Relaxed structures: Lu3Ta on amorphous HfO2

The learned potential PET-MAD made the oxide and the electrode by melting and quenching. DFT then relaxed the atoms toward forces of 0.1 eV/Å.

A periodic stack of oxide and electrode (Hf42Lu34O84Ta11), relaxed in r2SCAN:
171
Lattice="10.5 0 0 0 10.5 0 0 0 25.3598" pbc="T T T"
O 9.304 2.607 0.066
Hf 4.523 5.497 0.083
O 0.445 9.813 0.102
Hf 5.875 0.178 0.206
O 7.852 9.656 0.67
Hf 7.462 6.634 0.83
O 1.695 2.026 0.886
O 0.737 7.54 1.206
O 3.895 4.151 1.506
O 6.115 5.468 1.541
O 5.225 9.337 1.472
O 0.957 4.425 1.55
O 3.732 6.766 1.592
O 2.424 9.958 1.701
O 6.644 1.092 2.01
O 9.621 0.455 2.147
O 9.095 6.103 2.115
Hf 0.569 9.351 2.233
Hf 2.437 3.136 2.398
O 7.168 7.75 2.526
Hf 3.767 8.591 2.518
Hf 0.617 6.082 2.637
Hf 7.643 9.69 2.725
Hf 4.611 5.471 3.149
O 3.592 1.634 3.297
O 9.51 8.496 3.379
O 1.699 7.856 3.493
Hf 5.547 1.545 3.598
O 2.586 4.831 3.719
O 1.157 2.308 3.793
O 5.391 3.561 3.788
Hf 9.752 1.637 4.022
Hf 8.294 6.621 4.009
O 6.052 10.023 4.025
O 8.449 3.094 4.222
O 4.256 7.375 4.154
O 3.376 9.742 4.226
O 6.391 5.888 4.271
O 10.208 5.767 4.385
O 0.602 10.337 4.354
O 8.429 0.168 4.52
Hf 2.365 0.849 4.843
Hf 6.846 4.054 5.25
O 7.927 8.176 5.331
Hf 2.612 8.217 5.396
Hf 9.748 9.125 5.41
O 6.119 1.601 5.591
Hf 9.756 4.25 5.698
Hf 3.184 4.478 5.71
Hf 6.81 10.047 5.947
O 3.086 2.357 6.046
Hf 5.353 6.61 5.96
O 10.234 2.144 6.098
O 0.682 7.923 6.163
O 1.195 4.572 6.307
O 3.205 6.472 6.485
O 2.468 10.017 6.503
O 5.492 8.647 6.58
O 5.076 4.415 6.663
O 7.935 3.58 6.911
O 8.806 10.111 6.957
Lu 4.957 2.235 7.382
Lu 0.827 6.289 7.638
Lu 8.699 1.79 7.812
Lu 1.447 2.744 7.762
Lu 7.95 5.417 8.135
Lu 2.739 10.005 8.648
Lu 4.237 5.283 8.704
Lu 5.825 8.417 8.751
Lu 9.426 9.325 8.971
Ta 6.35 0.901 9.906
Ta 0.857 0.901 10.433
Lu 3.496 2.44 10.451
Lu 10.393 4.161 10.599
Ta 8.983 6.895 10.711
Lu 1.546 7.481 10.72
Ta 8.816 1.33 10.897
Lu 6.924 4.01 11.097
Ta 7.199 9.086 11.363
Ta 4.608 9.891 11.389
Lu 4.839 6.818 11.636
Ta 9.832 9.32 11.895
Ta 0.331 1.909 12.795
Lu 6.646 1.201 12.896
Ta 7.653 6.497 12.937
Lu 2.009 9.869 12.943
Lu 2.155 4.555 13.173
Lu 3.678 1.978 13.627
Lu 10.46 6.919 13.648
Lu 8.839 3.703 14.253
Lu 5.673 4.81 14.333
Lu 6.327 8.75 14.294
Lu 3.367 7.251 14.523
Lu 9.141 0.032 14.597
Ta 3.922 10.052 15.197
Ta 8.02 6.434 15.488
Lu 1.179 1.957 15.821
Lu 5.953 1.835 16.109
Lu 1.236 8.848 16.123
Lu 3.477 4.303 16.631
Lu 0.193 5.287 16.702
Lu 5.165 8.036 17.328
Lu 8.543 8.458 17.6
Lu 3.066 0.399 17.855
O 6.777 2.192 18.138
Lu 6.981 5.249 18.111
Lu 8.991 2.373 18.202
O 8.81 0.097 18.506
O 6.605 8.922 18.742
Hf 4.777 2.713 18.935
O 0.584 5.032 18.866
O 3.4 4.426 19.032
Hf 1.596 3.202 19.094
O 5.403 6.697 19.119
O 8.031 6.911 19.205
Hf 6.635 0.362 19.258
Hf 0.146 10.416 19.335
O 8.55 4.235 19.61
O 3.053 1.866 19.741
O 2.304 9.843 19.734
O 10.466 1.977 19.811
Hf 9.779 6.101 19.889
O 5.902 4.202 19.962
O 10.497 8.217 20.196
Hf 4.406 5.566 20.485
O 7.744 1.429 20.555
Hf 6.836 7.848 20.571
Hf 3.842 0.345 20.922
Hf 1.966 8.207 20.937
O 2.642 6.349 21.042
O 5.756 10.175 21.024
Hf 7.359 3.309 21.055
O 7.99 9.417 21.197
O 1.487 3.368 21.322
O 0.162 0.019 21.444
O 0.23 5.837 21.66
O 8.479 7.013 21.733
O 5.432 7.016 21.798
O 3.599 8.951 21.824
Hf 0.13 2.006 22.067
O 3.969 4.302 22.074
Hf 9.625 8.778 22.264
Hf 7.231 0.465 22.478
O 6.12 2.326 22.546
Hf 1.928 4.912 22.547
O 3.32 1.21 22.624
O 8.659 2.186 22.608
O 7.767 4.566 22.561
O 1.135 8.357 22.698
O 10.432 3.844 23.219
Hf 9.366 5.766 23.233
Hf 4.287 2.774 23.43
Hf 4.598 8.094 23.449
O 8.878 10.189 23.485
O 5.872 9.723 23.713
O 0.816 1.454 23.938
O 3.281 6.524 24.017
O 9.667 7.625 24.033
Hf 7.614 3.344 24.226
O 2.607 3.724 24.195
O 0.841 5.709 24.317
O 2.998 9.041 24.55
O 7.281 1.32 24.613
O 5.632 3.921 24.601
Hf 1.297 7.675 24.625
O 5.854 7.015 24.803
O 8.329 5.178 24.962
Hf 2.294 0.417 25.054
O 4.219 1.275 25.113
Hf 0.672 3.453 25.094
Hf 9.225 0.533 25.334

A periodic stack of oxide and electrode (Hf42Lu34O84Ta11), relaxed in r2SCAN:
171
Lattice="10.5 0 0 0 10.5 0 0 0 25.518" pbc="T T T"
Hf 2.293 10.386 0.131
O 9.105 8.178 0.209
O 6.404 9.041 0.284
O 0.3 0.799 0.458
Hf 5.119 3.455 0.617
Hf 6.53 0.535 0.688
O 4.621 1.409 0.771
O 6.952 2.552 0.772
O 0.628 5.778 1.064
O 3.45 8.817 1.083
Hf 2.251 7.068 1.434
O 8.246 0.344 1.792
O 9.38 3.388 1.816
O 6.934 6.889 1.765
Hf 5.253 8.188 1.823
O 4.129 6.386 1.96
O 3.716 3.395 2.144
Hf 9.523 8.756 2.098
O 2.26 0.665 2.196
Hf 10.372 1.651 2.244
O 1.052 8.564 2.16
O 5.949 4.408 2.31
O 5.624 10.208 2.441
Hf 7.539 3.243 2.749
Hf 4.117 1.411 2.893
Hf 10.409 4.976 2.878
O 9.486 6.868 2.887
O 1.923 5.906 3.137
O 0.9 3.032 3.346
O 10.296 10.41 3.283
Hf 4.192 4.93 3.423
O 7.98 8.755 3.429
O 6.128 1.899 3.486
O 8.394 4.788 3.753
Hf 7.495 6.719 3.801
O 5.638 7.88 3.825
Hf 1.724 9.822 3.814
Hf 7.377 0.147 3.859
O 8.703 1.834 3.966
O 2.938 8.144 3.951
O 3.633 0.039 4.436
O 3.666 2.595 4.576
O 5.793 5.509 4.711
O 0.443 5.09 4.922
Hf 1.791 3.31 5.237
O 3.05 4.982 5.204
Hf 1.88 6.74 5.17
O 0.764 8.641 5.21
Hf 4.509 8.781 5.206
O 1.241 0.995 5.315
O 5.999 10.287 5.341
O 8.468 6.842 5.637
O 8.638 10.026 5.591
Hf 9.782 1.234 5.702
Hf 4.789 1.458 6.119
O 10.205 3.127 6.295
O 3.443 7.405 6.327
Hf 9.638 8.321 6.396
Hf 9.455 5.098 6.47
Hf 5.879 5.284 6.725
O 7.602 4.384 6.792
O 0.445 6.681 6.812
O 5.095 3.462 6.861
O 2.162 2.776 7.147
O 4.152 10.039 7.098
Lu 7.1 10.15 7.283
Lu 2.107 0.425 7.548
Lu 6.981 2.646 8.148
Lu 4.163 7.939 8.273
Lu 0.307 2.818 8.539
Lu 3.667 3.432 8.628
Lu 0.53 6.669 9.01
Ta 4.704 0.617 9.216
Lu 9.915 10.108 9.412
Lu 7.587 7.799 9.482
Lu 8.615 4.816 9.98
Ta 5.696 5.716 10.257
Ta 6.958 0.493 10.436
Ta 2.442 1.23 10.436
Ta 3.137 6.036 10.401
Ta 1.954 8.879 10.396
Ta 5.866 3.031 10.909
Lu 4.773 8.57 11.374
Lu 1.208 3.995 11.688
Lu 8.953 2.194 11.765
Ta 10.155 8.021 11.843
Lu 1.079 0.126 12.632
Lu 4.657 1.042 12.689
Lu 7.724 6.167 12.705
Lu 7.507 9.485 12.907
Lu 4.224 4.61 12.955
Lu 2.251 7.097 12.98
Lu 6.919 3.136 14.176
Lu 10.248 5.244 14.548
Lu 9.378 0.492 14.742
Ta 0.376 8.327 14.685
Lu 5.518 7.324 14.821
Lu 1.917 2.502 15.122
Lu 3.033 9.79 15.26
Ta 8.355 7.994 15.432
Lu 2.708 5.992 15.903
Ta 7.733 5.496 16.297
Lu 6.424 10.436 16.297
Lu 9.104 2.931 16.637
Lu 10.385 7.094 17.48
Lu 5.247 4.135 17.594
Lu 0.13 10.482 17.611
Lu 6.312 7.388 18.006
Hf 3.233 1.456 18.2
Lu 2.984 8.554 18.153
Lu 1.308 4.241 18.386
O 9.3 1.806 18.521
O 6.512 10.179 18.653
O 5.083 2.239 18.823
O 1.6 2.183 19.058
Hf 7.363 1.603 19.232
Hf 8.356 5.088 19.332
O 3.503 10.341 19.416
O 4.829 4.859 19.629
O 4.569 7.884 19.604
O 10.065 6.626 19.688
O 7.239 6.748 19.821
O 0.307 10.456 19.796
O 7.169 3.505 19.934
O 10.141 3.967 20.077
O 2.03 4.974 20.229
Hf 5.262 9.832 20.152
Hf 10.485 1.889 20.362
Hf 0.283 8.623 20.514
Hf 3.618 6.173 20.581
O 8.614 1.25 20.936
Hf 5.153 3.207 20.879
O 6.106 1.069 20.963
O 1.772 7.288 21.202
Hf 0.393 5.568 21.321
O 3.61 2.145 21.541
O 9.089 8.472 21.61
Hf 7.472 7.269 21.704
O 6.051 8.881 21.821
O 8.737 5.473 21.868
O 4.023 4.617 22.06
O 0.768 2.138 22.228
O 0.858 9.364 22.383
O 3.938 7.202 22.517
Hf 7.485 1.296 22.634
O 6.366 3.05 22.586
O 6.304 5.88 22.624
O 1.406 4.688 22.866
Hf 2.614 2.978 22.986
Hf 7.672 4.452 23.348
O 0.207 6.935 23.267
Hf 2.167 8.032 23.255
O 8.719 2.712 23.474
O 9.081 0.206 23.639
O 7.663 8.046 23.676
Hf 9.704 8.791 23.712
Hf 4.524 5.645 23.803
Hf 5.484 8.972 23.818
O 3.556 9.47 23.993
O 6.299 0.374 24.063
Hf 0.008 1.714 24.112
O 2.167 1.388 24.275
O 3.803 3.842 24.571
Hf 0.457 5.374 24.653
O 8.823 5.498 24.729
O 2.483 6.5 24.807
O 0.437 3.439 24.902
O 6.241 4.864 24.927
O 5.333 7.209 24.881
O 1.085 8.98 24.863
Hf 7.418 6.889 25.374

A periodic stack of oxide and electrode (Hf42Lu34O84Ta11), relaxed in r2SCAN:
171
Lattice="10.5 0 0 0 10.5 0 0 0 24.735" pbc="T T T"
O 6.375 0.768 0.017
Hf 8.388 6.876 0.08
O 1.184 0.595 0.207
Hf 1.073 4.363 0.375
O 7.653 2.926 0.654
Hf 6.148 9.401 0.879
O 9.986 6.039 1.045
O 4.647 2.635 1.094
O 10.217 3.042 1.121
O 7.403 5.492 1.2
O 2.016 6.116 1.198
O 2.172 8.87 1.418
O 4.08 0.073 1.54
Hf 10.218 0.842 1.562
O 4.545 5.922 1.561
O 9.929 9.191 1.611
O 7.554 7.922 1.7
Hf 6.505 1.768 1.789
O 2.341 3.728 1.884
Hf 0.667 7.598 1.96
Hf 8.629 4.083 2.146
O 7.307 10.414 2.224
O 5.193 8.31 2.389
Hf 3.365 2.041 2.616
Hf 6.25 6.408 2.63
O 1.333 1.315 2.676
Hf 3.045 5.371 3.03
Hf 3.508 9.145 2.984
O 8.222 2.26 3.075
O 6.859 4.525 3.419
Hf 8.488 9.009 3.369
O 5.37 1.785 3.501
O 2.288 7.512 3.469
O 9.77 0.252 3.635
O 9.896 4.491 3.574
O 10.178 7.671 3.712
O 3.796 3.624 3.925
O 3.133 0.373 4.022
O 4.726 6.003 4.156
O 7.307 7.411 4.172
Hf 1.071 0.631 4.643
O 1.784 5.409 4.659
O 7.441 10.218 4.771
Hf 5.597 3.829 4.886
Hf 5.481 0.28 4.977
Hf 8.471 1.497 5.024
O 4.54 8.99 4.964
O 1.515 2.493 5.282
Hf 0.271 4.179 5.29
Hf 1.073 7.287 5.334
O 1.365 9.332 5.548
O 6.641 2.19 5.659
Hf 8.041 6.633 5.859
Hf 4.879 7.202 5.878
O 6.366 5.47 6.037
O 10.049 0.689 6.111
O 9.252 3.091 6.061
O 10.01 5.961 6.088
O 4.147 1.251 6.168
O 2.91 7.309 6.404
O 4.745 3.702 6.837
Hf 2.893 2.782 6.892
Lu 3.137 9.913 6.888
Lu 10.113 9.367 7.34
O 1.066 4.072 7.402
Lu 5.826 1.668 7.737
Lu 10.326 2.092 7.857
Lu 6.925 8.754 7.904
Lu 5.734 5.178 8.232
Lu 9.95 5.475 8.318
Lu 2.587 7.191 8.576
Ta 2.523 1.241 9.244
Lu 2.15 4.184 9.651
Ta 10.116 7.768 10.021
Lu 4.447 9.45 10.024
Ta 1.132 9.773 10.075
Lu 8.304 0.047 10.215
Lu 4.89 2.528 10.854
Lu 7.846 4.16 10.979
Ta 4.744 5.57 11.01
Lu 7.186 7.396 10.982
Lu 0.055 2.286 11.302
Ta 10.461 5.476 11.715
Lu 2.391 7.46 11.701
Ta 2.667 0.717 11.943
Lu 10.151 9.105 12.712
Lu 2.733 4.184 12.754
Lu 5.666 10.248 12.822
Ta 8.489 6.4 13.522
Lu 4.929 7.168 13.686
Lu 6.139 4.144 13.84
Lu 8.177 1.412 13.933
Ta 9.386 4.062 13.863
Ta 2.762 9.481 13.968
Ta 4.026 1.669 14.146
Lu 1.088 1.864 14.336
Lu 0.889 6.402 14.43
Lu 7.606 8.828 14.999
Ta 4.584 9.607 15.799
Lu 0.304 9.502 15.899
Lu 3.386 4.104 16.021
Lu 5.882 1.781 16.573
Lu 5.819 6.746 16.824
Lu 9.675 2.376 16.895
Lu 9.187 6.284 16.942
Lu 2.734 7.326 16.884
Lu 2.611 1.006 17.281
O 4.017 2.752 17.559
Lu 8.285 9.864 17.915
O 0.159 10.201 18.072
O 7.293 5.89 18.219
O 9.318 4.126 18.251
O 0.464 6.314 18.343
O 0.78 2.388 18.454
Hf 4.765 9.149 18.618
O 6.411 2.508 18.74
Hf 0.923 4.433 18.782
Hf 0.623 8.307 18.929
O 9.042 8.173 19.061
O 8.81 1.15 19.233
Hf 7.59 4.147 19.267
O 2.841 7.753 19.359
O 2.962 1.258 19.457
Hf 4.376 2.819 19.543
O 6.654 9.732 19.473
Hf 7.206 7.534 19.641
Hf 4.037 6.102 19.748
Hf 0.313 0.89 19.838
O 2.784 4.302 19.752
O 5.481 4.55 20.157
O 1.547 9.762 20.239
Hf 7.066 1.136 20.373
O 5.105 1.228 20.671
O 0.355 4.675 20.747
O 8.067 5.673 20.68
O 5.628 6.86 20.967
O 0.38 7.48 21.026
O 7.468 3.114 21.15
Hf 3.18 0.733 21.424
O 1.302 1.954 21.366
O 2.89 6.176 21.535
O 4.122 9.203 21.511
O 9.902 0.155 21.635
Hf 2.172 8.204 21.613
O 7.531 8.397 21.57
O 3.642 2.942 21.767
Hf 2.034 4.274 21.918
Hf 9.801 6.05 21.957
Hf 6.491 5.042 22.064
O 7.302 0.507 22.266
Hf 5.689 8.258 22.491
O 1.839 10.096 22.669
Hf 8.748 9.509 22.791
O 9.462 2.763 23.032
Hf 0.375 1.393 23.151
O 0.633 5.242 23.232
O 8.096 5.613 23.214
O 5.966 3.447 23.263
O 5.424 6.382 23.366
O 9.633 7.745 23.374
O 3.815 0.921 23.473
Hf 7.67 2.129 23.514
O 2.399 7.861 23.645
O 1.755 2.909 23.745
Hf 4.123 2.851 23.874
O 3.235 4.754 23.868
O 7.195 8.602 24.034
O 9.179 0.5 24.259
O 4.636 8.66 24.342
Hf 2.81 9.852 24.474
Hf 3.708 6.554 24.553

A periodic stack of oxide and electrode (Hf42Lu34O84Ta11), relaxed in r2SCAN:
171
Lattice="10.5 0 0 0 10.5 0 0 0 25.2299" pbc="T T T"
O 4.375 0.78 0.113
Hf 5.266 4.767 0.226
O 8.623 8.624 0.193
Hf 2.973 2.307 0.405
Hf 3.018 7.454 0.47
Hf 7.005 7.404 0.704
O 1.047 1.638 0.789
O 6.803 0.043 1.031
O 8.913 3.144 1.208
O 8.83 6.311 1.22
O 4.856 3.133 1.408
O 1.252 6.8 1.376
O 5.021 8.043 1.359
O 2.764 9.319 1.37
Hf 7.009 2.167 1.57
O 0.163 9.726 1.56
O 3.699 5.889 1.681
O 6.341 5.738 1.765
Hf 4.717 10.136 1.771
O 2.5 3.672 1.953
Hf 8.69 9.797 2.035
O 3.117 1.181 2.422
Hf 8.763 4.773 2.546
O 7.308 8.346 2.605
Hf 1.84 5.467 2.813
Hf 1.542 10.478 2.807
O 8.284 1.01 2.938
O 5.582 1.329 2.931
O 0.171 4.352 2.919
O 7.179 3.551 2.975
Hf 5.056 6.452 3.219
Hf 3.924 2.973 3.291
O 4.595 9.581 3.73
O 0.363 1.259 3.858
O 9.365 9.219 3.917
O 5.115 4.59 4.046
O 8.021 6.033 4.128
O 3.162 6.619 4.094
O 1.867 9.242 4.301
O 2.405 4.001 4.553
O 0.491 6.441 4.611
Hf 7.696 8.045 4.594
O 9.008 3.851 4.713
Hf 0.401 3.079 4.795
Hf 5.571 0.547 4.854
Hf 8.966 0.725 4.948
Hf 6.854 3.855 4.986
O 5.739 7.387 4.964
O 4.252 2.06 5.112
Hf 3.566 8.467 5.299
O 7.12 1.925 5.401
O 7.242 9.894 5.466
Hf 0.514 8.389 5.636
Hf 9.371 5.59 5.899
Hf 2.177 5.855 5.935
O 8.921 7.578 6.187
O 4.654 9.974 6.302
O 10.028 10.097 6.254
O 0.502 4.404 6.371
O 7.364 4.992 6.575
O 3.726 6.946 6.736
Lu 3.417 2.97 6.85
O 0.706 6.844 7.211
Lu 5.694 6.415 7.35
Lu 6.838 10.076 7.78
Lu 10.43 0.749 7.964
Lu 3.482 10.405 8.039
Lu 7.038 3.19 8.408
Lu 9.437 7.484 8.503
Lu 0.619 4.422 8.571
Lu 2.388 7.574 8.567
Lu 4.014 4.531 9.505
Ta 5.257 8.76 9.916
Ta 5.28 1.029 10.112
Ta 8.051 0.955 10.212
Lu 2.129 1.977 10.15
Ta 0.532 9.294 10.405
Lu 6.545 6.087 10.969
Lu 8.145 8.751 11.116
Ta 3.095 9.972 11.078
Lu 8.705 3.68 11.454
Lu 0.033 6.532 11.463
Lu 3.417 7.104 11.776
Lu 10.396 0.919 12.201
Lu 2.197 4.183 12.283
Lu 5.244 3.108 12.359
Lu 5.524 9.513 12.871
Ta 7.58 1.326 13.008
Ta 1.22 8.804 13.03
Ta 2.821 1.18 13.49
Lu 8.769 9.142 14.049
Lu 8.623 6.027 14.181
Lu 0.047 3.217 14.336
Lu 5.11 5.875 14.339
Ta 7.404 3.559 14.524
Lu 1.592 6.185 14.626
Ta 3.173 3.477 14.923
Ta 0.747 0.163 14.987
Lu 5.387 1.49 15.317
Lu 3.317 9.101 15.269
Lu 8.497 1.16 15.954
Lu 0.091 8.369 16.547
Lu 6.376 9.228 17.116
Lu 2.491 1.302 17.161
Lu 9.051 4.119 17.209
Lu 1.807 4.716 17.498
Lu 5.475 4.296 17.614
O 8.912 1.904 17.928
O 10.392 8.918 18.623
O 3.593 4.496 18.665
Hf 10.113 0.409 18.776
O 7.518 4.213 18.806
O 5.422 2.638 19.163
O 5.95 9.484 19.225
O 3.108 0.842 19.274
Hf 7.37 2.181 19.312
O 5.551 5.971 19.259
O 3.402 8.057 19.458
O 1.548 5.798 19.583
Hf 10.333 7.106 19.568
O 8.225 7.608 19.762
O 8.297 0.232 19.882
Hf 3.567 2.811 19.974
Hf 3.611 6.127 19.955
Hf 4.062 9.745 20.05
Hf 0.422 4.005 20.183
O 9.389 2.718 20.341
Hf 7.27 5.798 20.26
O 9.372 5.494 20.616
O 0.258 0.449 20.729
Hf 7.204 9.07 20.773
O 1.756 2.749 21.073
O 0.556 7.813 21.219
O 3.707 4.438 21.291
O 7.096 1.964 21.351
O 6.48 7.22 21.57
Hf 9.075 1.283 21.744
O 2.684 9.666 21.706
O 3.931 1.407 21.844
O 5.316 9.428 21.792
Hf 1.799 1.004 21.95
O 7.211 4.663 21.996
O 3.457 6.811 21.959
O 0.768 4.797 22.163
O 8.259 9.951 22.387
Hf 1.874 7.992 22.588
Hf 9.264 5.011 22.684
Hf 6.436 2.997 23.045
Hf 2.684 4.778 23.095
Hf 5.229 7.329 23.146
O 0.123 1.222 23.207
O 8.769 2.909 23.242
O 9.161 6.82 23.337
Hf 4.365 0.057 23.351
O 6.247 1.004 23.612
O 4.511 3.579 23.805
O 2.395 0.611 23.939
O 1.69 6.471 24.049
O 3.649 8.582 23.95
O 0.684 8.673 24.154
O 1.842 3.394 24.32
O 4.022 6.003 24.349
O 6.221 8.71 24.284
Hf 7.591 10.152 24.291
O 6.455 6.171 24.401
O 10.073 4.825 24.625
Hf 10.131 2.859 24.894
Hf 0.595 10.491 24.896
O 6.779 3.385 25.019
Hf 10.219 6.878 25.013
O 9.136 0.72 25.172

A periodic stack of oxide and electrode (Hf42Lu34O84Ta11), relaxed in r2SCAN:
171
Lattice="10.5 0 0 0 10.5 0 0 0 25.7692" pbc="T T T"
O 8.243 5.234 0.045
Hf 6.273 4.058 0.057
Hf 1.673 1.322 0.209
O 10.155 1.868 0.539
Hf 8.239 0.899 0.577
Hf 0.314 8.439 0.58
O 5.728 2.498 1.147
O 1.458 10.009 1.097
O 9.267 9.662 1.398
O 6.602 10.467 1.369
O 10.2 4.427 1.61
O 2.558 5.135 1.614
O 1.863 7.62 1.613
O 4.219 9.654 1.64
O 7.508 7.405 1.699
O 1.674 2.125 2.083
O 6.61 4.64 2.067
O 10.043 7.034 2.11
O 8.275 2.111 2.177
Hf 8.437 5.454 2.277
Hf 10.128 2.695 2.696
Hf 1.276 6 2.846
Hf 2.62 9.149 2.782
Hf 8.67 8.481 3.013
Hf 5.962 2.906 3.098
O 4.439 1.358 3.184
Hf 5.656 10.244 3.197
O 1.868 0.203 3.828
Hf 2.719 2.231 3.805
O 1.351 3.895 3.799
O 8.87 4.108 3.756
O 8.155 6.622 3.942
O 4.308 3.704 4.078
O 2.069 7.505 4.13
O 4.249 9.097 4.139
O 7.162 9.15 4.142
O 6.734 1.311 4.194
O 9.858 1.693 4.5
O 10.083 9.05 4.459
O 0.179 5.835 4.768
O 6.769 3.801 5.159
Hf 0.5 0.22 5.467
Hf 8.091 2.054 5.544
Hf 8.26 5.35 5.489
O 1.769 2.035 5.644
Hf 0.579 7.619 5.686
Hf 0.826 4.128 5.773
Hf 4.922 4.534 5.875
Hf 3.805 8.388 6.026
O 8.477 0.092 6.16
O 4.252 6.477 6.205
Hf 7.618 8.766 6.197
O 2.014 9.453 6.154
O 9.362 3.776 6.342
O 8.934 7.179 6.346
O 2.765 4.345 6.383
O 5.655 9.11 6.627
O 7.791 2.079 7.59
Lu 2.795 2.452 7.586
Lu 2.692 6.008 7.76
O 3.555 8.332 8.249
Lu 8.942 0.164 8.406
Lu 5.891 2.642 8.444
Lu 1.598 9.472 8.416
Lu 9.66 7.079 8.473
Lu 9.268 3.488 8.569
Lu 5.316 9.691 8.725
Lu 6.258 6.121 8.838
Ta 0.795 1.736 9.84
Ta 4.174 4.432 10.183
Ta 3.461 1.752 10.373
Lu 3.37 7.559 10.401
Lu 1.297 4.971 10.516
Ta 7.69 8.373 10.469
Ta 10.354 8.331 10.954
Lu 8.587 5.562 11.326
Lu 8.755 0.551 11.646
Lu 6.145 2.82 11.591
Lu 5.365 9.931 11.998
Lu 1.704 10.455 12.013
Lu 5.637 6.218 12.564
Lu 10.386 2.925 12.747
Lu 3.295 3.582 13.154
Lu 2.09 7.26 13.397
Lu 8.756 8.286 13.426
Ta 7.478 3.989 13.76
Lu 10.12 5.531 14.555
Lu 6.879 0.783 14.815
Ta 6.152 8.455 14.835
Lu 3.649 10.106 14.874
Lu 0.149 0.228 15.043
Ta 4.372 6.604 15.436
Ta 8.838 2.88 15.524
Ta 0.887 2.98 15.634
Ta 2.413 5.07 15.801
Lu 5.341 3.591 15.923
Lu 7.342 5.926 16.134
Lu 1.686 7.898 16.805
Lu 8.577 8.921 16.805
Lu 2.904 1.888 17.198
Lu 5.046 9.174 17.701
Lu 10.267 4.948 17.92
Lu 9.823 1.647 18.138
O 8.187 5.447 18.141
Lu 4.057 5.539 18.296
Hf 7.243 3.55 19.001
O 5.065 7.292 19.046
O 8.752 8.304 18.979
Hf 7.112 6.959 19.084
O 1.433 8.287 19.093
O 7.622 1.486 19.324
O 2.737 1.642 19.301
O 9.517 3.464 19.401
Hf 1.951 10.243 19.472
O 10.331 10.438 19.583
O 6.482 9.487 19.732
O 5.348 2.845 19.875
O 4.049 9.868 19.907
O 10.361 5.922 19.987
O 6.698 5.197 20.121
O 3.181 4.983 20.208
Hf 10.329 7.874 20.244
Hf 5.574 0.868 20.326
Hf 8.394 10.347 20.326
Hf 3.33 2.993 20.67
Hf 4.974 8.251 20.862
O 1.189 2.936 21.237
Hf 10.015 4.27 21.282
O 1.743 0.033 21.569
O 8.031 3.556 21.619
O 8.796 8.822 21.684
O 9.34 1.104 21.774
O 6.997 0.55 21.869
O 4.291 1.547 21.875
O 3.264 7.92 22.005
Hf 6.97 5.393 22.103
Hf 2.953 5.762 22.084
O 5.052 6.255 22.137
O 0.708 8.026 22.082
O 1.021 5.374 22.402
O 8.997 5.786 22.413
Hf 0.578 1.482 22.47
O 5.661 8.993 22.548
O 3.435 3.854 22.596
Hf 7.84 2.089 23.159
Hf 2.119 9.222 23.172
Hf 7.548 9.257 23.202
O 9.856 3.023 23.396
O 7.065 7.092 23.429
O 6.279 3.693 23.485
Hf 10.421 6.776 23.501
Hf 4.516 2.471 23.734
Hf 4.921 7.443 23.906
O 1.191 0.432 24.1
O 3.19 6.278 24.118
O 8.424 0.299 24.286
O 5.983 1.166 24.311
O 3.783 9.14 24.435
O 1.159 8.173 24.567
O 9.159 7.93 24.791
O 0.465 5.576 25.044
O 6.313 8.826 25.035
O 1.478 3.229 25.14
O 3.554 1.268 25.183
O 7.978 2.774 25.231
O 4.269 3.879 25.228
Hf 9.908 3.785 25.349
O 5.667 6.128 25.372
Hf 2.549 4.906 25.477
Hf 7.437 7.121 25.542
Hf 5.006 10.355 25.642
